Relaxed structures from a DFT study of these cases:
- the reaction O-H* + HfCp(NMe2)3 → O-Hf(C5H5)(NMe2)2* + HNMe2 (HfCp(NMe2)3 = (cyclopentadienyl)tris(dimethylamido)hafnium) at a full inhibitor layer of acetylacetone (enol) (bound by Hacac + OH* → C5H7O2* + H2O; 3.3 per nm²), less one molecule per cell, on amorphous HfO2 with 6.7 OH per nm²
- (cyclopentadienyl)tris(dimethylamido)hafnium adsorbed on a full inhibitor layer of acetylacetone (enol) (bound by Hacac + OH* → C5H7O2* + H2O; 3.3 per nm²), less one molecule per cell, on amorphous HfO2 with 6.7 OH per nm²
- the reaction [C5H7O2]* + HfCp(NMe2)3 → NMe2* + [C5H7O2]Hf(C5H5)(NMe2)2* (HfCp(NMe2)3 = (cyclopentadienyl)tris(dimethylamido)hafnium) at a full inhibitor layer of acetylacetone (enol) (bound by Hacac + OH* → C5H7O2* + H2O; 3.3 per nm²), less one molecule per cell, on amorphous HfO2 with 6.7 OH per nm²
- the reaction O-H* + HfCp(NMe2)3 → O-Hf(C5H5)(NMe2)2* + HNMe2 (HfCp(NMe2)3 = (cyclopentadienyl)tris(dimethylamido)hafnium) at a full inhibitor layer of acetylacetone (enol) (bound by Hacac + OH* → C5H7O2* + H2O; 3.3 per nm²) on amorphous HfO2 with 6.7 OH per nm²
- the reaction [C5H7O2]* + HfCp(NMe2)3 → NMe2* + [C5H7O2]Hf(C5H5)(NMe2)2* (HfCp(NMe2)3 = (cyclopentadienyl)tris(dimethylamido)hafnium) at a full inhibitor layer of acetylacetone (enol) (bound by Hacac + OH* → C5H7O2* + H2O; 3.3 per nm²) on amorphous HfO2 with 6.7 OH per nm²
- (cyclopentadienyl)tris(dimethylamido)hafnium adsorbed on a full inhibitor layer of acetylacetone (enol) (bound by Hacac + OH* → C5H7O2* + H2O; 3.3 per nm²) on amorphous HfO2 with 6.7 OH per nm²

They can include metastable forms and reference structures, such as a clean host or a free molecule. Learned potentials proposed many of the starting structures, and made any amorphous part.

A slab (C29H54Hf29N2O67), relaxed in r2SCAN+rVV10 with the first 49 atoms held:
181
Lattice="11.0452 0 0 -0.3012 10.8186 0 0 0 35" pbc="T T F"
H 3.936 6.808 6
O 4.147 7.473 6.655
H 0.503 1.544 7.021
H 2.618 3.776 7.005
O 1.034 0.885 7.479
O 1.971 3.436 7.627
H 6.892 8.544 7.691
O 1.544 9.102 7.869
O 9.528 8.735 8.066
Hf 3.057 7.979 8.209
H 4.377 10.627 8.22
O 2.018 6.307 8.3
O 4.565 9.685 8.311
O 6.901 8.257 8.61
Hf -0.088 9.996 8.559
O 10.165 4.413 8.75
Hf 2.333 1.742 8.914
O 4.261 1.958 8.916
Hf 1.026 4.792 8.981
H 6.879 6.044 8.958
O 9.872 0.572 9.287
O 6.962 5.309 9.578
O 7.571 2.533 9.751
Hf 8.725 8.243 9.782
O 1.72 0.124 9.932
Hf 5.617 9.168 10.042
O 1.548 3.061 10.13
Hf 8.717 4.309 10.109
O 3.958 7.954 10.117
Hf 5.618 2.347 10.356
O 9.403 6.454 10.389
O 10.53 9.066 10.431
O 5.564 0.263 10.567
Hf 8.797 1.012 10.78
O 7.66 9.826 10.836
O 0.983 5.385 10.872
O 5.046 4.194 10.951
O 6.887 7.56 10.973
O 9.74 2.813 11.216
Hf 6.206 5.764 11.69
O 1.466 8.172 11.661
Hf 0.733 10.249 11.7
Hf -0.152 6.857 11.828
Hf 0.517 3.438 11.92
O 7.726 4.499 11.956
O 4.279 2.079 12.061
O 6.846 1.814 12.203
Hf 3.387 7.977 12.179
O 5.192 9.052 12.168
O 9.997 0.162 12.216
O 1.019 1.502 12.372
O 4.155 6.135 12.406
O 10.287 5.047 12.577
O 2.809 10.177 12.607
Hf 5.189 0.31 12.682
O 9.403 8.131 12.735
Hf 4.028 3.933 12.794
Hf 7.347 8.697 12.772
O 2.045 4.106 13.214
O 6.865 6.832 13.396
Hf 7.422 3.185 13.624
O 5.76 4.3 13.631
O 6.627 10.453 13.594
O 0.46 9.899 13.711
Hf 10.688 1.04 13.945
O 0.425 6.915 13.87
O 10.928 3.125 14.183
O 8.776 1.694 14.257
O 3.066 8.136 14.313
Hf 10.293 5.166 14.541
O 4.334 0.388 14.589
O 8.342 4.689 14.729
Hf 10.087 8.566 14.657
Hf 2.248 10.176 14.693
O 3.716 3.003 14.792
O 7.949 8.711 14.827
O 1.447 1.187 15.091
Hf 1.766 3.208 15.106
H 4.867 7.343 15.165
Hf 7.912 0.129 15.291
O 6.516 1.947 15.267
O 9.626 10.482 15.313
Hf 7.394 6.576 15.385
O 9.569 6.806 15.524
Hf 1.866 6.982 15.456
O 0.968 5.05 15.65
O 5.501 6.932 15.761
O 0.969 8.663 15.892
Hf 4.768 1.806 16.065
O 6.014 10.212 16.497
O 3.166 0.218 16.782
H 5.643 4.235 16.942
O 7.067 5.086 16.961
O 2.941 6.332 16.98
O 4.805 3.735 17.108
H 0.548 0.423 17.213
O 8.482 0.782 17.294
O 2.259 3.247 17.267
O 7.841 7.588 17.258
H 5.136 7.832 17.586
H 4.008 9.157 17.58
H 0.701 9.653 17.727
C 6.044 9.709 17.681
C 2.548 0.252 17.931
H 1.762 2.675 17.862
H 7.99 2.752 17.983
C 7.809 4.849 17.976
C 8.716 7.107 18.038
C 4.929 8.808 18.043
H 9.715 8.976 18.045
C 0.811 10.707 17.983
O 5.2 1.33 18.141
Hf 3.387 4.893 18.198
C 8.291 0.191 18.408
C 8.756 5.764 18.427
C 7.619 3.538 18.648
H 10.701 7.597 18.633
C 9.71 8.053 18.62
C 7.048 10.009 18.601
H 6.554 3.344 18.781
H 0.701 0.081 18.97
C 3.203 0.57 19.104
O 4.988 5.854 19.136
H 4.799 8.692 19.117
C 4.56 0.937 19.154
H 9.451 5.489 19.205
H 9.876 1.343 19.272
H 10.475 3.661 19.5
C 9.098 0.654 19.588
H 8.133 3.487 19.605
O 2.08 5.471 19.618
H 7.023 9.521 19.565
H 6.901 7.376 19.675
H 9.454 8.277 19.659
H 2.669 0.434 20.035
O 3.84 3.509 20.006
H 1.636 8.176 20.04
H 9.246 10.622 20.106
H 8.456 1.165 20.309
C 5.603 5.798 20.259
H 5.632 10.721 20.345
C 5.31 0.79 20.435
H 0.234 9.192 20.388
H 5.98 1.637 20.589
C 10.682 3.663 20.56
C 6.483 6.966 20.589
H 1.475 2.422 20.688
C 0.938 8.473 20.829
C 4.476 3.762 21.066
H 5.87 7.741 21.061
C 0.709 2.996 21.189
C 5.432 4.789 21.192
H 4.646 0.661 21.283
Hf 1.168 5.487 21.306
H 7.278 6.697 21.285
H 9.093 4.994 21.384
N 0.236 7.325 21.374
H 3.389 7.215 21.489
C 9.964 4.379 21.554
H 1.503 9.021 21.6
H 9.542 8.433 21.85
H 3.446 2.19 22.114
H 5.958 4.876 22.134
C 4.181 2.967 22.312
C 10.283 7.761 22.32
C 0.663 3.305 22.567
C 3.379 6.968 22.557
H 5.09 2.521 22.72
H 9.738 6.915 22.743
C 10.6 4.152 22.796
N 2.522 5.829 22.831
H 4.421 6.76 22.844
H 3.782 3.652 23.059
H 3.058 7.867 23.109
H 10.722 8.326 23.16
H 1.358 2.953 23.313
H 10.306 4.57 23.748
C 2.567 5.525 24.238
H 1.921 4.684 24.488
H 3.59 5.275 24.57
H 2.246 6.381 24.853

A slab (C20H38Hf28O67), relaxed in r2SCAN+rVV10 with the first 49 atoms held:
153
Lattice="11.0452 0 0 -0.3012 10.8186 0 0 0 30" pbc="T T F"
H 3.936 6.808 6
O 4.147 7.473 6.655
H 0.503 1.544 7.021
H 2.618 3.776 7.005
O 1.034 0.885 7.479
O 1.971 3.436 7.627
H 6.892 8.544 7.691
O 1.544 9.102 7.87
O 9.528 8.735 8.066
Hf 3.057 7.979 8.209
H 4.377 10.627 8.22
O 2.018 6.307 8.3
O 4.565 9.685 8.312
O 6.901 8.257 8.61
Hf -0.088 9.996 8.559
O 10.165 4.413 8.75
Hf 2.333 1.742 8.914
O 4.261 1.958 8.916
Hf 1.026 4.792 8.981
H 6.879 6.044 8.958
O 9.872 0.572 9.287
O 6.962 5.309 9.578
O 7.571 2.533 9.751
Hf 8.725 8.243 9.782
O 1.72 0.124 9.932
Hf 5.617 9.168 10.042
O 1.548 3.061 10.13
Hf 8.717 4.309 10.109
O 3.958 7.954 10.117
Hf 5.618 2.347 10.356
O 9.403 6.454 10.389
O 10.53 9.066 10.431
O 5.564 0.263 10.567
Hf 8.797 1.012 10.78
O 7.66 9.826 10.836
O 0.983 5.385 10.872
O 5.046 4.194 10.951
O 6.887 7.56 10.973
O 9.74 2.813 11.216
Hf 6.206 5.764 11.69
O 1.466 8.172 11.661
Hf 0.733 10.249 11.7
Hf -0.152 6.857 11.828
Hf 0.517 3.438 11.92
O 7.726 4.499 11.956
O 4.279 2.079 12.061
O 6.846 1.814 12.203
Hf 3.387 7.977 12.179
O 5.192 9.052 12.168
O 9.989 0.181 12.236
O 1.02 1.501 12.362
O 4.182 6.152 12.368
O 10.279 5.048 12.576
O 2.796 10.193 12.607
Hf 5.177 0.314 12.689
Hf 4.037 3.958 12.791
O 9.398 8.115 12.778
Hf 7.346 8.694 12.787
O 2.043 4.135 13.15
O 6.781 6.866 13.497
Hf 7.41 3.178 13.602
O 5.778 4.328 13.608
O 6.666 10.449 13.593
O 0.44 9.907 13.706
O 0.406 6.864 13.891
Hf 10.733 1.07 13.964
O -0.069 3.152 14.16
O 8.819 1.754 14.296
O 3.01 8.119 14.274
O 4.382 0.21 14.643
O 3.782 2.812 14.569
Hf 10.248 5.131 14.552
O 8.286 4.754 14.717
Hf 10.11 8.597 14.698
Hf 2.222 10.129 14.703
O 7.935 8.695 14.879
Hf 1.863 3.336 15.034
O 1.503 1.235 15.081
O 6.508 1.864 15.152
Hf 7.904 0.192 15.289
O 3.219 5.31 15.3
H 4.962 6.721 15.261
O 9.617 10.501 15.32
Hf 7.505 6.643 15.438
Hf 1.843 6.862 15.368
O 9.568 6.813 15.577
O 0.777 4.984 15.826
O 0.955 8.661 15.842
Hf 4.712 1.764 15.969
O 5.465 6.508 16.065
O 6.087 10.317 16.631
O 5.439 3.707 16.748
H 6.374 3.992 16.704
O 3.15 0.193 16.854
O 2.977 3.138 16.896
Hf 4.065 5.139 17.07
O 7.532 5.178 17.077
H 0.473 0.317 17.344
O 8.576 0.89 17.339
O 2.776 6.887 17.279
O 7.899 7.799 17.357
H 4.067 9.283 17.668
H 0.819 9.575 17.689
H 2.57 2.951 17.752
H 5.282 8.052 17.936
C 6.043 9.99 17.87
C 2.498 0.341 17.957
H 2.642 7.502 18
C 0.826 10.606 18.048
O 5.094 1.577 18.137
H 8.568 3.037 18.212
C 8.124 5.086 18.196
C 4.958 9.048 18.245
C 8.684 7.445 18.283
H 9.576 9.379 18.319
C 8.295 0.5 18.511
O 5.251 5.881 18.786
C 8.825 6.14 18.76
C 6.939 10.456 18.823
H 7.02 3.425 18.915
C 8.06 3.757 18.855
O 2.894 4.639 18.872
C 9.507 8.504 18.957
C 3.03 0.984 19.079
C 4.331 1.506 19.136
H 0.431 10.685 19.057
H 10.507 8.119 19.167
H 9.961 1.623 19.283
H 4.745 9.055 19.315
C 9.17 0.972 19.648
H 9.422 5.968 19.646
H 8.517 3.766 19.843
H 9.051 8.79 19.909
H 6.801 10.155 19.853
H 2.426 1.003 19.976
C 2.756 5.206 20.001
C 4.968 6.252 19.962
H 0.643 5.178 20.086
H 6.602 7.61 20.107
H 9.617 0.113 20.151
H 8.575 1.504 20.393
C 4.874 2.035 20.432
H 4.959 3.123 20.351
H 5.881 1.641 20.58
C 3.718 6.042 20.57
C 1.481 4.894 20.727
C 6.066 6.908 20.746
H 1.41 3.814 20.877
H 6.789 6.142 21.04
H 4.244 1.79 21.286
H 3.546 6.437 21.561
H 5.693 7.405 21.641
H 1.405 5.403 21.687

A slab (C31H61Hf29N3O67), relaxed in r2SCAN+rVV10 with the first 49 atoms held:
191
Lattice="11.0452 0 0 -0.3012 10.8186 0 0 0 35" pbc="T T F"
H 3.936 6.808 6
O 4.147 7.473 6.655
H 0.503 1.544 7.021
H 2.618 3.776 7.005
O 1.034 0.885 7.479
O 1.971 3.436 7.627
H 6.892 8.544 7.691
O 1.544 9.102 7.869
O 9.528 8.735 8.066
Hf 3.057 7.979 8.209
H 4.377 10.627 8.22
O 2.018 6.307 8.3
O 4.565 9.685 8.311
O 6.901 8.257 8.61
Hf -0.088 9.996 8.559
O 10.165 4.413 8.75
Hf 2.333 1.742 8.914
O 4.261 1.958 8.916
Hf 1.026 4.792 8.981
H 6.879 6.044 8.958
O 9.872 0.572 9.287
O 6.962 5.309 9.578
O 7.571 2.533 9.751
Hf 8.725 8.243 9.782
O 1.72 0.124 9.932
Hf 5.617 9.168 10.042
O 1.548 3.061 10.13
Hf 8.717 4.309 10.109
O 3.958 7.954 10.117
Hf 5.618 2.347 10.356
O 9.403 6.454 10.389
O 10.53 9.066 10.431
O 5.564 0.263 10.567
Hf 8.797 1.012 10.78
O 7.66 9.826 10.836
O 0.983 5.385 10.872
O 5.046 4.194 10.951
O 6.887 7.56 10.973
O 9.74 2.813 11.216
Hf 6.206 5.764 11.69
O 1.466 8.172 11.661
Hf 0.733 10.249 11.7
Hf -0.152 6.857 11.828
Hf 0.517 3.438 11.92
O 7.726 4.499 11.956
O 4.279 2.079 12.061
O 6.846 1.814 12.203
Hf 3.387 7.977 12.179
O 5.192 9.052 12.168
O 9.981 0.18 12.24
O 1.012 1.5 12.355
O 4.178 6.149 12.373
O 10.275 5.046 12.558
O 2.796 10.192 12.603
Hf 5.17 0.311 12.691
Hf 4.037 3.953 12.792
O 9.395 8.114 12.779
Hf 7.343 8.695 12.79
O 2.046 4.137 13.163
O 6.77 6.867 13.498
Hf 7.401 3.172 13.607
O 5.774 4.333 13.614
O 6.661 10.449 13.591
O 0.437 9.907 13.708
O 0.418 6.858 13.887
Hf 10.723 1.072 13.961
O -0.071 3.156 14.162
O 8.809 1.756 14.312
O 3.008 8.119 14.274
Hf 10.253 5.136 14.526
O 4.369 0.224 14.638
O 3.791 2.816 14.584
O 8.291 4.756 14.682
Hf 10.112 8.598 14.696
Hf 2.218 10.13 14.707
O 7.928 8.689 14.892
O 1.495 1.24 15.058
Hf 1.872 3.334 15.05
O 6.493 1.874 15.172
Hf 7.887 0.187 15.295
H 4.986 6.458 15.296
O 9.606 10.502 15.323
O 3.223 5.278 15.382
Hf 7.498 6.626 15.427
Hf 1.866 6.853 15.371
O 9.555 6.811 15.543
O 0.768 4.987 15.821
O 0.951 8.645 15.849
Hf 4.693 1.756 15.996
O 5.507 6.385 16.116
O 6.01 10.259 16.552
O 3.104 0.18 16.819
H 6.387 3.932 16.762
O 2.965 3.09 16.914
O 5.458 3.663 16.886
H 10.135 3.599 17.118
O 7.707 5.121 17.086
H 0.437 0.538 17.191
Hf 4.032 5.082 17.191
O 2.779 6.861 17.291
O 8.439 0.814 17.363
O 7.851 7.731 17.399
H 5.073 7.996 17.522
H 0.597 9.732 17.57
H 3.927 9.308 17.685
H 8.669 2.922 17.79
C 8.769 5.053 17.788
C 5.945 9.863 17.769
C 2.419 0.345 17.909
H 2.735 3.086 17.875
C 9.401 3.712 17.926
C 0.693 10.762 17.923
H 2.681 7.505 17.993
H 1.076 4.876 18.063
C 4.861 8.909 18.079
O 5.061 1.47 18.189
C 8.796 7.454 18.194
H 9.512 9.45 18.33
C 9.333 6.173 18.384
C 8.101 0.423 18.523
C 6.798 10.312 18.767
H 0.562 0.066 18.913
H 9.951 3.599 18.86
O 5.273 5.95 18.908
N 2.912 4.506 19.043
H 10.223 6.057 18.986
C 9.416 8.576 18.97
C 2.989 0.828 19.079
H 6.417 3.65 19.064
C 1.515 4.875 19.062
H 4.783 8.676 19.139
C 4.34 1.202 19.182
H 10.393 8.287 19.349
H 9.863 1.243 19.439
H 1.359 5.886 19.485
C 8.833 1.011 19.703
H 0.929 4.181 19.695
C 6.168 5.694 19.725
H 1.559 8.054 19.697
H 8.772 8.85 19.809
H 6.628 9.967 19.776
C 6.741 4.312 19.866
H 7.829 4.366 19.913
H 2.392 0.812 19.981
H 8.351 1.949 19.996
C 3.377 4.452 20.396
H 5.99 1.571 20.504
H 4.377 4.032 20.462
H 2.701 9.116 20.533
H 8.805 0.336 20.56
C 4.955 1.242 20.556
C 6.743 6.674 20.628
C 1.707 8.648 20.61
H 0.975 9.466 20.599
H 6.415 3.916 20.832
H 7.804 6.534 20.8
H 3.397 5.448 20.889
H 4.908 0.244 21.004
H 2.718 3.814 21.018
H 0.048 6.589 21.077
H 4.381 1.908 21.204
C 6.152 7.659 21.352
O 4.854 7.879 21.414
N 1.587 7.832 21.808
C 0.285 7.231 21.936
H 10.547 8.003 21.987
H 8.052 8.426 22.039
H 6.719 9.606 22.011
C 6.986 8.564 22.213
H 2.77 0.991 22.71
Hf 3.345 7.988 22.75
H 1.359 10.427 22.655
H 0.226 6.626 22.84
H 4.796 5.184 23.065
C 2.485 0.053 23.211
H 2.127 5.086 23.193
H 6.781 8.385 23.272
N 3.303 9.957 23.297
H 5.087 0.622 23.57
C 4.169 5.793 23.7
C 2.762 5.743 23.769
C 4.382 10.543 24.062
H 2.111 0.326 24.21
H 5.211 9.841 24.183
C 4.612 6.827 24.563
C 2.331 6.747 24.672
H 5.64 7.104 24.743
H 1.308 6.976 24.931
H 4.354 0.026 25.069
C 3.475 7.412 25.17
H 3.479 8.231 25.873

A slab (C26H55Hf29N3O66), relaxed in r2SCAN+rVV10 with the first 49 atoms held:
179
Lattice="11.0452 0 0 -0.3012 10.8186 0 0 0 35" pbc="T T F"
H 3.936 6.808 6
O 4.147 7.473 6.655
H 0.503 1.544 7.021
H 2.618 3.776 7.005
O 1.034 0.885 7.479
O 1.971 3.436 7.627
H 6.892 8.544 7.691
O 1.544 9.102 7.869
O 9.528 8.735 8.066
Hf 3.057 7.979 8.209
H 4.377 10.627 8.22
O 2.018 6.307 8.3
O 4.565 9.685 8.311
O 6.901 8.257 8.61
Hf -0.088 9.996 8.559
O 10.165 4.413 8.75
Hf 2.333 1.742 8.914
O 4.261 1.958 8.916
Hf 1.026 4.792 8.981
H 6.879 6.044 8.958
O 9.872 0.572 9.287
O 6.962 5.309 9.578
O 7.571 2.533 9.751
Hf 8.725 8.243 9.782
O 1.72 0.124 9.932
Hf 5.617 9.168 10.042
O 1.548 3.061 10.13
Hf 8.717 4.309 10.109
O 3.958 7.954 10.117
Hf 5.618 2.347 10.356
O 9.403 6.454 10.389
O 10.53 9.066 10.431
O 5.564 0.263 10.567
Hf 8.797 1.012 10.78
O 7.66 9.826 10.836
O 0.983 5.385 10.872
O 5.046 4.194 10.951
O 6.887 7.56 10.973
O 9.74 2.813 11.216
Hf 6.206 5.764 11.69
O 1.466 8.172 11.661
Hf 0.733 10.249 11.7
Hf -0.152 6.857 11.828
Hf 0.517 3.438 11.92
O 7.726 4.499 11.956
O 4.279 2.079 12.061
O 6.846 1.814 12.203
Hf 3.387 7.977 12.179
O 5.192 9.052 12.168
O 9.977 0.179 12.26
O 1.015 1.496 12.36
O 4.187 6.156 12.381
O 10.286 5.044 12.597
O 2.798 10.201 12.606
Hf 5.13 0.313 12.681
Hf 7.368 8.684 12.745
Hf 4.055 3.938 12.819
O 9.419 8.116 12.772
O 2.066 4.1 13.155
O 6.811 6.869 13.477
O 6.665 10.457 13.491
Hf 7.424 3.198 13.586
O 5.797 4.373 13.598
O 0.443 9.923 13.722
O 0.394 6.862 13.909
Hf 10.763 1.084 13.984
O -0.038 3.157 14.181
O 8.848 1.783 14.276
O 3 8.111 14.265
O 3.846 2.772 14.611
Hf 10.253 5.139 14.58
O 4.409 0.17 14.664
Hf 10.124 8.622 14.708
Hf 2.233 10.114 14.741
O 8.285 4.768 14.771
O 7.944 8.75 14.813
H 5.057 6.276 15.025
Hf 7.872 0.187 15.12
O 1.53 1.224 15.101
O 6.527 1.927 15.053
Hf 1.921 3.325 15.061
O 3.222 5.257 15.301
Hf 7.502 6.681 15.426
Hf 1.858 6.84 15.372
O 9.6 10.541 15.397
O 9.555 6.865 15.617
O 0.782 4.976 15.836
O 0.966 8.653 15.839
O 5.477 6.347 15.901
Hf 4.83 1.679 16.035
O 6.22 10.799 16.638
H 6.478 3.923 16.776
O 3.171 0.07 16.883
O 3.047 3.113 16.923
O 5.548 3.664 16.864
H 6.077 9.898 16.955
Hf 4.144 5.125 17.063
O 7.702 5.358 17.226
O 7.399 8.019 17.193
H 0.503 0.168 17.253
O 2.708 6.767 17.294
H 2.691 2.932 17.803
H 0.78 9.467 17.84
C 2.497 0.239 17.972
H 2.533 7.309 18.066
C 0.8 10.538 18.054
O 5.101 1.506 18.231
H 9.093 9.86 18.197
C 8.252 5.553 18.349
C 8.1 7.994 18.251
H 9.323 3.741 18.627
O 5.13 6.36 18.577
C 8.576 6.822 18.848
C 8.4 9.334 18.862
H 7.494 9.942 18.903
O 3.252 4.503 18.985
H 0.353 10.753 19.024
C 3.013 0.881 19.099
C 4.325 1.381 19.206
H 7.66 3.693 19.194
C 8.556 4.319 19.15
H 5.191 8.917 19.228
C 4.648 6.905 19.616
H 9.119 6.89 19.78
H 8.85 9.268 19.852
H 2.381 0.932 19.972
C 2.991 5.157 20.047
C 5.275 8.196 20.047
H -0.05 8.372 20.091
H 8.902 4.545 20.159
H 6.341 8.036 20.22
H 8.755 1.021 20.442
H 0.1 1.683 20.439
H 1.024 4.474 20.438
C 3.584 6.378 20.366
C 4.862 1.793 20.549
H 5.077 2.865 20.524
H 5.81 1.279 20.723
H 4.808 8.605 20.942
C 1.983 4.531 20.961
H 1.976 9.891 20.957
C 0.422 8.3 21.06
H 2.288 3.504 21.175
H 3.263 6.896 21.259
H 4.174 1.578 21.366
C 8.839 0.856 21.527
C 0.084 1.509 21.526
C 1.488 9.11 21.521
H 8.314 7.992 21.726
H 8.13 0.075 21.809
H 1.1 1.245 21.841
N 10.184 0.483 21.911
H 1.855 5.087 21.887
H 8.529 1.792 22.019
H 10.888 2.474 22.001
H 10.376 6.623 22.043
C 0.104 7.376 22.082
H 6.892 8.514 22.629
C 7.899 8.083 22.733
C 1.833 8.679 22.823
Hf 10.518 9.686 22.987
H 7.774 7.065 23.137
C 0.978 7.607 23.171
H 2.604 9.107 23.447
N 8.733 8.907 23.58
H 0.974 7.067 24.107
H 10.466 1.56 24.273
N 0.128 10.58 24.702
H 7.148 9.543 24.825
C 8.135 9.059 24.891
C 0.05 1.121 25.048
H 0.934 1.763 25.182
H 7.982 8.084 25.379
H 1.23 8.992 25.539
H 8.771 9.667 25.534
C 0.958 10.025 25.751
H 1.886 10.603 25.884
H 10.535 1.148 25.995
H 0.434 10.038 26.718

A slab (C26H55Hf29N3O66), relaxed in r2SCAN+rVV10 with the first 49 atoms held:
179
Lattice="11.0452 0 0 -0.3012 10.8186 0 0 0 35" pbc="T T F"
H 3.936 6.808 6
O 4.147 7.473 6.655
H 0.503 1.544 7.021
H 2.618 3.776 7.005
O 1.034 0.885 7.479
O 1.971 3.436 7.627
H 6.892 8.544 7.691
O 1.544 9.102 7.869
O 9.528 8.735 8.066
Hf 3.057 7.979 8.209
H 4.377 10.627 8.22
O 2.018 6.307 8.3
O 4.565 9.685 8.311
O 6.901 8.257 8.61
Hf -0.088 9.996 8.559
O 10.165 4.413 8.75
Hf 2.333 1.742 8.914
O 4.261 1.958 8.916
Hf 1.026 4.792 8.981
H 6.879 6.044 8.958
O 9.872 0.572 9.287
O 6.962 5.309 9.578
O 7.571 2.533 9.751
Hf 8.725 8.243 9.782
O 1.72 0.124 9.932
Hf 5.617 9.168 10.042
O 1.548 3.061 10.13
Hf 8.717 4.309 10.109
O 3.958 7.954 10.117
Hf 5.618 2.347 10.356
O 9.403 6.454 10.389
O 10.53 9.066 10.431
O 5.564 0.263 10.567
Hf 8.797 1.012 10.78
O 7.66 9.826 10.836
O 0.983 5.385 10.872
O 5.046 4.194 10.951
O 6.887 7.56 10.973
O 9.74 2.813 11.216
Hf 6.206 5.764 11.69
O 1.466 8.172 11.661
Hf 0.733 10.249 11.7
Hf -0.152 6.857 11.828
Hf 0.517 3.438 11.92
O 7.726 4.499 11.956
O 4.279 2.079 12.061
O 6.846 1.814 12.203
Hf 3.387 7.977 12.179
O 5.192 9.052 12.168
O 9.975 0.179 12.258
O 1.012 1.495 12.355
O 4.186 6.155 12.379
O 10.285 5.045 12.594
O 2.797 10.201 12.605
Hf 5.136 0.316 12.682
Hf 7.367 8.682 12.748
Hf 4.056 3.938 12.821
O 9.418 8.116 12.775
O 2.066 4.099 13.154
O 6.812 6.868 13.478
O 6.669 10.457 13.493
Hf 7.423 3.198 13.588
O 5.797 4.371 13.6
O 0.441 9.922 13.721
O 0.395 6.861 13.907
Hf 10.759 1.083 13.979
O -0.041 3.157 14.176
O 8.845 1.782 14.278
O 2.999 8.111 14.264
O 3.844 2.77 14.616
Hf 10.253 5.139 14.576
O 4.414 0.17 14.66
Hf 10.123 8.622 14.711
Hf 2.237 10.114 14.732
O 8.286 4.77 14.761
O 7.939 8.747 14.821
H 5.053 6.294 15.03
Hf 7.87 0.186 15.126
O 1.527 1.226 15.089
O 6.523 1.925 15.054
Hf 1.919 3.324 15.06
O 3.223 5.261 15.298
Hf 7.504 6.678 15.43
Hf 1.855 6.841 15.372
O 9.598 10.54 15.392
O 9.558 6.861 15.617
O 0.782 4.976 15.832
O 0.966 8.653 15.838
O 5.475 6.356 15.906
Hf 4.827 1.677 16.041
O 6.221 10.811 16.652
H 6.465 3.924 16.772
O 3.174 0.081 16.864
O 3.033 3.12 16.927
O 5.536 3.656 16.866
H 6.078 9.92 16.994
H 0.536 0.22 17.08
Hf 4.139 5.128 17.064
O 7.671 5.32 17.2
O 7.451 8.003 17.221
O 2.697 6.761 17.297
H 2.677 2.948 17.808
H 0.683 9.545 17.83
C 2.474 0.254 17.938
C 0.751 10.629 17.952
H 2.518 7.298 18.071
O 5.071 1.505 18.249
C 8.098 7.919 18.309
C 8.171 5.471 18.354
H 9.199 9.72 18.385
H 9.163 3.613 18.628
O 5.118 6.373 18.574
H 0.555 0.138 18.861
C 8.501 6.716 18.898
O 3.257 4.503 18.99
C 8.429 9.221 18.984
H 7.561 9.885 18.984
C 2.986 0.84 19.097
H 7.481 3.617 19.135
C 8.4 4.211 19.137
C 4.296 1.342 19.221
H 5.187 8.927 19.232
C 4.637 6.915 19.615
H 8.979 6.748 19.867
H 2.348 0.859 19.971
H 8.801 9.084 20.001
C 2.994 5.156 20.052
C 5.26 8.205 20.051
H 8.718 4.403 20.161
H 6.323 8.042 20.237
H 1.127 9.538 20.279
C 3.578 6.381 20.369
H 1.016 4.518 20.476
H 10.303 0.253 20.559
C 4.829 1.725 20.574
H 0.121 1.803 20.613
H 5.105 2.783 20.554
H 5.741 1.156 20.769
H 4.786 8.613 20.943
C 1.993 4.523 20.969
H 10.76 7.375 20.964
C 10.422 1.177 21.131
H 9.459 1.711 21.076
H 2.27 3.479 21.134
C 1.183 9.02 21.223
H 3.26 6.897 21.263
H 4.113 1.55 21.376
C 0.444 7.872 21.585
H 7.129 9.816 21.848
H 1.909 5.046 21.92
H 7.816 7.473 21.883
C 2.034 9.351 22.307
H 2.726 10.182 22.335
N 10.79 0.894 22.503
C 8.352 7.68 22.822
C 7.676 9.955 22.794
H 8.299 0.177 22.854
H 0.591 2.799 22.892
H 9.181 6.977 22.898
C 0.834 7.493 22.891
N 8.814 9.052 22.885
Hf 10.71 9.78 23.12
C 10.87 2.111 23.281
H 9.913 2.657 23.262
C 1.819 8.405 23.336
H 0.443 6.662 23.461
H 7.653 7.46 23.642
H 6.958 9.771 23.608
H 0.062 1.885 24.321
H 2.305 8.388 24.299
H 1.784 10.765 25.047
N -0.209 10.087 25.128
H 8.876 9.517 25.602
C 1.004 10.534 25.778
C 9.79 9.843 26.099
H 1.129 0.63 26.363
H 1.405 9.779 26.472
H 9.562 10.752 26.675
H 10.08 9.067 26.824
